Relaxed structures from a DFT study of Mn at the (11-22)[1-100] symmetric tilt grain boundary in hcp Ru

They can include metastable forms and reference structures, such as a clean host or a free molecule. Learned potentials proposed many of the starting structures, and made any amorphous part.

A slab (MnRu175, net moment 2.3 μB), relaxed in r2SCAN with the first 24 atoms held:
176
Lattice="9.3673 5.0477 0 0 10.0955 0 0 0 36.82" pbc="T T F"
Ru 3.11 3.058 16.586
Ru 3.917 5.582 16.586
Ru 8.601 5.582 16.586
Ru 3.11 8.106 16.586
Ru 7.793 8.106 16.586
Ru 3.917 10.629 16.586
Ru 8.601 10.63 16.586
Ru 7.793 13.153 16.586
Ru 0.765 2.327 17.836
Ru 1.579 4.851 17.836
Ru 6.262 4.851 17.836
Ru 0.765 7.375 17.836
Ru 5.448 7.375 17.836
Ru 1.579 9.899 17.836
Ru 6.262 9.899 17.836
Ru 5.448 12.423 17.836
Ru 3.112 3.066 19.086
Ru 3.915 5.59 19.086
Ru 8.599 5.59 19.086
Ru 3.112 8.114 19.086
Ru 7.795 8.114 19.086
Ru 3.915 10.637 19.086
Ru 8.599 10.637 19.086
Ru 7.795 13.161 19.086
Ru 1.539 1.993 6.497
Ru 0.804 4.513 6.497
Ru 5.488 4.513 6.497
Ru 1.539 7.041 6.497
Ru 6.223 7.041 6.497
Ru 0.804 9.56 6.497
Ru 5.488 9.56 6.497
Ru 6.223 12.089 6.497
Ru 3.142 3.807 7.473
Ru 3.887 6.331 7.471
Ru 8.57 6.331 7.471
Ru 3.142 8.855 7.473
Ru 7.825 8.855 7.473
Ru 3.887 11.379 7.471
Ru 8.57 11.379 7.471
Ru 7.825 13.903 7.473
Ru 0.764 3.061 8.645
Ru 5.447 3.061 8.645
Ru 1.58 5.585 8.644
Ru 6.264 5.585 8.644
Ru 0.764 8.108 8.645
Ru 5.447 8.108 8.645
Ru 1.58 10.633 8.644
Ru 6.264 10.633 8.644
Ru 3.132 2.359 9.763
Ru 3.895 4.883 9.761
Ru 8.579 4.882 9.761
Ru 3.132 7.407 9.763
Ru 7.815 7.407 9.763
Ru 3.895 9.93 9.761
Ru 8.579 9.93 9.761
Ru 7.815 12.454 9.763
Ru 0.779 1.607 10.931
Ru 1.565 4.131 10.931
Ru 6.249 4.131 10.931
Ru 0.779 6.655 10.931
Ru 5.463 6.655 10.931
Ru 1.565 9.179 10.931
Ru 6.249 9.179 10.931
Ru 5.463 11.703 10.931
Ru 3.905 3.428 12.053
Ru 3.122 5.952 12.052
Ru 7.806 5.952 12.052
Ru 3.906 8.475 12.053
Ru 8.589 8.475 12.053
Ru 3.122 10.999 12.052
Ru 7.806 10.999 12.052
Ru 8.589 13.523 12.053
Ru 1.561 2.684 13.21
Ru 0.783 5.208 13.21
Ru 5.466 5.208 13.21
Ru 1.561 7.731 13.21
Ru 6.245 7.732 13.21
Ru 0.783 10.256 13.21
Ru 5.466 10.256 13.21
Ru 6.245 12.779 13.21
Ru 3.119 4.49 14.332
Ru 7.803 4.49 14.332
Ru 3.91 7.013 14.333
Ru 8.593 7.013 14.333
Ru 3.119 9.538 14.332
Ru 7.803 9.538 14.332
Ru 3.91 12.06 14.333
Ru 8.593 12.06 14.333
Ru 1.579 1.245 15.513
Ru 0.765 3.768 15.511
Ru 5.448 3.768 15.511
Ru 1.58 6.293 15.513
Ru 6.263 6.293 15.513
Ru 0.765 8.816 15.511
Ru 5.448 8.816 15.511
Ru 6.263 11.341 15.513
Ru 1.58 1.254 20.162
Ru 0.763 3.777 20.164
Ru 5.446 3.777 20.164
Ru 1.581 6.303 20.163
Ru 6.263 6.302 20.164
Ru 0.762 8.825 20.163
Ru 5.446 8.825 20.164
Ru 6.264 11.349 20.162
Ru 3.121 4.498 21.343
Ru 7.804 4.497 21.343
Ru 3.909 7.023 21.343
Ru 8.591 7.021 21.343
Ru 3.121 9.546 21.344
Ru 7.804 9.545 21.344
Ru 3.908 12.066 21.344
Ru 8.592 12.068 21.343
Ru 1.564 2.693 22.462
Ru 0.782 5.218 22.46
Ru 5.467 5.214 22.466
Ru 1.563 7.742 22.459
Ru 6.246 7.74 22.459
Ru 0.782 10.265 22.462
Ru 5.466 10.267 22.461
Ru 6.247 12.787 22.463
Ru 3.908 3.428 23.614
Ru 3.12 5.952 23.62
Ru 7.806 5.951 23.618
Ru 3.905 8.475 23.627
Ru 8.591 8.474 23.617
Ru 3.122 11 23.618
Ru 7.805 10.999 23.619
Ru 8.591 13.522 23.616
Ru 0.785 1.631 24.754
Ru 1.557 4.155 24.752
Ru 6.246 4.155 24.751
Ru 0.785 6.673 24.755
Ru 5.468 6.677 24.755
Ru 1.562 9.203 24.753
Ru 6.241 9.204 24.754
Ru 5.466 11.725 24.76
Ru 3.119 2.357 25.89
Ru 3.908 4.862 25.891
Ru 8.596 4.868 25.89
Ru 3.121 7.39 25.892
Ru 7.803 7.393 25.888
Ru 3.91 9.917 25.89
Ru 8.587 9.915 25.893
Ru 7.805 12.439 25.888
Ru 5.472 3.099 27.043
Ru 0.789 8.134 27.048
Ru 1.541 10.659 27.049
Ru 6.247 10.659 27.049
Ru 0.796 3.089 27.05
Ru 1.55 5.614 27.052
Ru 6.239 5.618 27.051
Ru 5.474 8.14 27.052
Ru 3.112 3.806 28.152
Ru 3.922 6.314 28.179
Ru 8.601 6.318 28.175
Ru 3.093 8.831 28.175
Ru 7.794 8.839 28.171
Mn 3.918 11.358 28.161
Ru 8.607 11.36 28.17
Ru 7.788 13.882 28.171
Ru 1.556 1.992 29.346
Ru 0.81 4.531 29.347
Ru 5.487 4.548 29.324
Ru 1.546 7.053 29.34
Ru 6.236 7.061 29.349
Ru 0.796 9.576 29.334
Ru 5.477 9.566 29.334
Ru 6.225 12.105 29.366
Ru 3.906 2.688 30.278
Ru 3.149 5.234 30.32
Ru 7.827 5.237 30.323
Ru 3.87 7.793 30.316
Ru 8.58 7.769 30.31
Ru 3.171 10.315 30.307
Ru 7.83 10.288 30.316
Ru 8.563 12.819 30.312

A slab (MnRu175, net moment 2.4 μB), relaxed in r2SCAN with the first 24 atoms held:
176
Lattice="9.3673 5.0477 0 0 10.0955 0 0 0 36.82" pbc="T T F"
Ru 3.11 3.058 16.586
Ru 3.917 5.582 16.586
Ru 8.601 5.582 16.586
Ru 3.11 8.106 16.586
Ru 7.793 8.106 16.586
Ru 3.917 10.629 16.586
Ru 8.601 10.63 16.586
Ru 7.793 13.153 16.586
Ru 0.765 2.327 17.836
Ru 1.579 4.851 17.836
Ru 6.262 4.851 17.836
Ru 0.765 7.375 17.836
Ru 5.448 7.375 17.836
Ru 1.579 9.899 17.836
Ru 6.262 9.899 17.836
Ru 5.448 12.423 17.836
Ru 3.112 3.066 19.086
Ru 3.915 5.59 19.086
Ru 8.599 5.59 19.086
Ru 3.112 8.114 19.086
Ru 7.795 8.114 19.086
Ru 3.915 10.637 19.086
Ru 8.599 10.637 19.086
Ru 7.795 13.161 19.086
Ru 1.591 1.942 6.487
Ru 0.763 4.461 6.493
Ru 5.535 4.537 6.476
Ru 1.539 7.038 6.505
Ru 6.244 7.048 6.497
Ru 0.785 9.555 6.499
Ru 5.479 9.56 6.499
Ru 6.226 12.097 6.497
Mn 3.177 3.84 7.4
Ru 3.841 11.38 7.431
Ru 8.566 6.334 7.474
Ru 3.902 6.361 7.48
Ru 3.142 8.86 7.468
Ru 7.832 8.863 7.469
Ru 8.566 11.386 7.466
Ru 7.825 13.9 7.471
Ru 0.79 3.049 8.649
Ru 5.436 3.057 8.634
Ru 1.578 5.584 8.627
Ru 6.261 5.582 8.65
Ru 0.765 8.106 8.649
Ru 5.459 8.115 8.648
Ru 6.259 10.635 8.647
Ru 1.575 10.617 8.655
Ru 3.121 2.348 9.776
Ru 3.891 4.894 9.772
Ru 8.58 4.881 9.764
Ru 3.13 7.394 9.756
Ru 7.823 7.405 9.758
Ru 3.901 9.925 9.764
Ru 8.581 9.93 9.755
Ru 7.807 12.454 9.761
Ru 0.778 1.607 10.936
Ru 1.568 4.128 10.928
Ru 6.244 4.133 10.928
Ru 0.779 6.653 10.932
Ru 5.466 6.661 10.933
Ru 1.563 9.173 10.93
Ru 6.25 9.175 10.93
Ru 5.464 11.704 10.931
Ru 3.906 8.477 12.05
Ru 3.121 10.998 12.042
Ru 7.806 10.998 12.05
Ru 3.908 3.43 12.055
Ru 7.804 5.95 12.051
Ru 3.12 5.953 12.056
Ru 8.589 8.475 12.053
Ru 8.589 13.522 12.052
Ru 1.561 2.687 13.211
Ru 0.782 5.207 13.207
Ru 5.467 5.209 13.209
Ru 1.562 7.728 13.207
Ru 6.246 7.733 13.212
Ru 0.784 10.257 13.214
Ru 5.467 10.258 13.213
Ru 6.245 12.779 13.209
Ru 3.12 4.488 14.329
Ru 7.803 4.49 14.331
Ru 3.91 7.014 14.334
Ru 8.593 7.014 14.333
Ru 3.119 9.54 14.33
Ru 7.802 9.538 14.331
Ru 3.908 12.062 14.333
Ru 8.594 12.06 14.333
Ru 1.581 1.245 15.513
Ru 0.765 3.768 15.512
Ru 5.448 3.769 15.511
Ru 1.58 6.294 15.513
Ru 6.263 6.293 15.512
Ru 0.765 8.817 15.509
Ru 5.448 8.818 15.51
Ru 6.264 11.341 15.514
Ru 1.581 1.254 20.162
Ru 0.763 3.777 20.163
Ru 5.447 3.777 20.163
Ru 1.581 6.302 20.162
Ru 6.264 6.302 20.162
Ru 0.763 8.825 20.164
Ru 5.446 8.825 20.164
Ru 6.264 11.349 20.162
Ru 3.121 4.498 21.344
Ru 7.805 4.498 21.344
Ru 3.908 7.021 21.343
Ru 8.592 7.021 21.343
Ru 3.121 9.545 21.344
Ru 7.805 9.545 21.344
Ru 3.908 12.069 21.343
Ru 8.592 12.069 21.343
Ru 1.563 2.693 22.461
Ru 0.782 5.217 22.462
Ru 5.466 5.217 22.462
Ru 1.563 7.74 22.461
Ru 6.247 7.74 22.461
Ru 0.782 10.265 22.462
Ru 5.466 10.265 22.461
Ru 6.247 12.788 22.461
Ru 3.906 3.427 23.618
Ru 3.122 5.951 23.62
Ru 7.806 5.951 23.62
Ru 3.906 8.475 23.619
Ru 8.59 8.475 23.619
Ru 3.122 10.999 23.62
Ru 7.806 10.999 23.62
Ru 8.59 13.523 23.618
Ru 0.784 1.631 24.754
Ru 1.56 4.155 24.753
Ru 6.243 4.155 24.753
Ru 0.784 6.679 24.754
Ru 5.467 6.679 24.754
Ru 1.56 9.203 24.753
Ru 6.243 9.202 24.753
Ru 5.467 11.727 24.755
Ru 3.12 2.345 25.89
Ru 3.908 4.868 25.89
Ru 8.591 4.868 25.89
Ru 3.12 7.393 25.89
Ru 7.804 7.392 25.89
Ru 3.908 9.916 25.89
Ru 8.591 9.916 25.89
Ru 7.804 12.44 25.89
Ru 0.791 3.091 27.051
Ru 5.474 3.091 27.051
Ru 1.554 5.615 27.052
Ru 6.238 5.615 27.052
Ru 0.791 8.139 27.051
Ru 5.474 8.139 27.051
Ru 1.554 10.663 27.052
Ru 6.238 10.663 27.052
Ru 3.105 3.794 28.171
Ru 3.923 6.319 28.172
Ru 8.606 6.319 28.172
Ru 3.105 8.842 28.171
Ru 7.789 8.842 28.171
Ru 3.923 11.367 28.172
Ru 8.606 11.367 28.172
Ru 7.789 13.89 28.171
Ru 1.545 2.014 29.344
Ru 0.8 4.538 29.342
Ru 5.484 4.538 29.342
Ru 1.545 7.061 29.344
Ru 6.229 7.061 29.344
Ru 0.8 9.586 29.342
Ru 5.484 9.586 29.342
Ru 6.229 12.109 29.344
Ru 3.881 2.729 30.319
Ru 3.148 5.249 30.32
Ru 7.831 5.249 30.32
Ru 3.881 7.777 30.319
Ru 8.564 7.777 30.319
Ru 3.148 10.297 30.32
Ru 7.831 10.297 30.32
Ru 8.564 12.825 30.319

A slab (MnRu176, net moment 3.5 μB), relaxed in r2SCAN with the first 24 atoms held:
177
Lattice="9.3673 5.0477 0 0 10.0955 0 0 0 36.82" pbc="T T F"
Ru 3.11 3.058 16.586
Ru 3.917 5.582 16.586
Ru 8.601 5.582 16.586
Ru 3.11 8.106 16.586
Ru 7.793 8.106 16.586
Ru 3.917 10.629 16.586
Ru 8.601 10.63 16.586
Ru 7.793 13.153 16.586
Ru 0.765 2.327 17.836
Ru 1.579 4.851 17.836
Ru 6.262 4.851 17.836
Ru 0.765 7.375 17.836
Ru 5.448 7.375 17.836
Ru 1.579 9.899 17.836
Ru 6.262 9.899 17.836
Ru 5.448 12.423 17.836
Ru 3.112 3.066 19.086
Ru 3.915 5.59 19.086
Ru 8.599 5.59 19.086
Ru 3.112 8.114 19.086
Ru 7.795 8.114 19.086
Ru 3.915 10.637 19.086
Ru 8.599 10.637 19.086
Ru 7.795 13.161 19.086
Mn 3.086 10.252 5.307
Ru 1.54 2.019 6.465
Ru 0.795 4.503 6.497
Ru 5.487 4.513 6.494
Ru 1.539 7.028 6.485
Ru 6.233 7.044 6.497
Ru 5.49 9.544 6.474
Ru 0.796 9.563 6.482
Ru 6.231 12.078 6.478
Ru 3.137 3.806 7.473
Ru 3.89 6.322 7.475
Ru 8.571 6.328 7.463
Ru 3.145 8.831 7.47
Ru 7.844 8.857 7.471
Ru 3.907 11.396 7.486
Ru 8.568 11.385 7.471
Ru 7.809 13.9 7.472
Ru 5.457 3.064 8.642
Ru 1.578 5.58 8.642
Ru 6.265 5.583 8.644
Ru 0.767 8.099 8.639
Ru 5.448 8.102 8.648
Ru 1.578 10.629 8.625
Ru 6.264 10.633 8.634
Ru 0.757 3.074 8.671
Ru 3.121 2.364 9.775
Ru 3.898 4.881 9.758
Ru 8.583 4.881 9.755
Ru 3.131 7.404 9.77
Ru 7.815 7.405 9.762
Ru 3.894 9.935 9.763
Ru 8.58 9.929 9.761
Ru 7.813 12.452 9.761
Ru 0.783 1.605 10.926
Ru 1.564 4.133 10.934
Ru 6.248 4.132 10.93
Ru 0.779 6.658 10.932
Ru 5.463 6.657 10.932
Ru 1.566 9.179 10.924
Ru 6.247 9.179 10.928
Ru 5.464 11.702 10.927
Ru 7.807 5.95 12.05
Ru 3.906 3.428 12.056
Ru 3.121 5.95 12.052
Ru 3.907 8.476 12.056
Ru 8.588 8.475 12.053
Ru 3.121 10.999 12.054
Ru 7.805 10.998 12.052
Ru 8.588 13.522 12.052
Ru 1.56 2.684 13.21
Ru 0.782 5.209 13.211
Ru 5.467 5.209 13.211
Ru 1.561 7.733 13.21
Ru 6.246 7.732 13.209
Ru 0.783 10.256 13.208
Ru 5.467 10.257 13.21
Ru 6.245 12.779 13.208
Ru 3.118 4.491 14.332
Ru 7.803 4.49 14.331
Ru 3.909 7.013 14.332
Ru 8.594 7.011 14.332
Ru 3.12 9.537 14.331
Ru 7.803 9.538 14.332
Ru 3.91 12.06 14.332
Ru 8.593 12.062 14.333
Ru 1.58 1.245 15.512
Ru 0.765 3.769 15.512
Ru 5.449 3.769 15.511
Ru 1.579 6.294 15.513
Ru 6.264 6.293 15.513
Ru 0.765 8.816 15.511
Ru 5.449 8.815 15.512
Ru 6.263 11.341 15.513
Ru 1.581 1.254 20.163
Ru 0.763 3.777 20.164
Ru 5.446 3.777 20.164
Ru 1.581 6.302 20.162
Ru 6.265 6.301 20.163
Ru 0.763 8.825 20.163
Ru 5.446 8.825 20.164
Ru 6.264 11.349 20.162
Ru 3.121 4.498 21.344
Ru 7.805 4.498 21.344
Ru 3.908 7.021 21.343
Ru 8.592 7.021 21.343
Ru 3.121 9.546 21.344
Ru 7.805 9.545 21.344
Ru 3.908 12.069 21.343
Ru 8.592 12.069 21.343
Ru 1.563 2.693 22.461
Ru 0.782 5.217 22.462
Ru 5.466 5.217 22.462
Ru 1.563 7.74 22.461
Ru 6.247 7.74 22.461
Ru 0.782 10.265 22.462
Ru 5.466 10.265 22.462
Ru 6.247 12.788 22.461
Ru 3.906 3.427 23.619
Ru 3.122 5.951 23.62
Ru 7.806 5.951 23.62
Ru 3.906 8.475 23.619
Ru 8.59 8.475 23.619
Ru 3.122 10.999 23.62
Ru 7.806 10.999 23.62
Ru 8.59 13.523 23.619
Ru 0.784 1.631 24.754
Ru 1.56 4.155 24.753
Ru 6.243 4.155 24.753
Ru 0.784 6.679 24.754
Ru 5.467 6.679 24.754
Ru 1.56 9.202 24.753
Ru 6.243 9.202 24.753
Ru 5.467 11.727 24.754
Ru 3.12 2.345 25.89
Ru 3.908 4.868 25.89
Ru 8.592 4.868 25.89
Ru 3.12 7.392 25.89
Ru 7.804 7.392 25.89
Ru 3.908 9.916 25.89
Ru 8.592 9.916 25.89
Ru 7.804 12.44 25.89
Ru 0.791 3.091 27.051
Ru 5.474 3.091 27.051
Ru 1.554 5.615 27.052
Ru 6.238 5.615 27.052
Ru 0.791 8.139 27.051
Ru 5.474 8.139 27.051
Ru 1.554 10.663 27.052
Ru 6.238 10.663 27.052
Ru 3.105 3.794 28.171
Ru 3.923 6.319 28.172
Ru 8.607 6.319 28.172
Ru 3.105 8.842 28.171
Ru 7.789 8.842 28.171
Ru 3.923 11.366 28.172
Ru 8.607 11.367 28.172
Ru 7.789 13.89 28.171
Ru 1.546 2.013 29.344
Ru 0.8 4.538 29.342
Ru 5.484 4.538 29.342
Ru 1.546 7.061 29.344
Ru 6.229 7.061 29.344
Ru 0.8 9.586 29.342
Ru 5.484 9.586 29.342
Ru 6.229 12.109 29.344
Ru 3.881 2.729 30.319
Ru 3.148 5.249 30.32
Ru 7.832 5.249 30.32
Ru 3.881 7.777 30.319
Ru 8.564 7.777 30.319
Ru 3.148 10.297 30.32
Ru 7.832 10.297 30.32
Ru 8.564 12.825 30.319
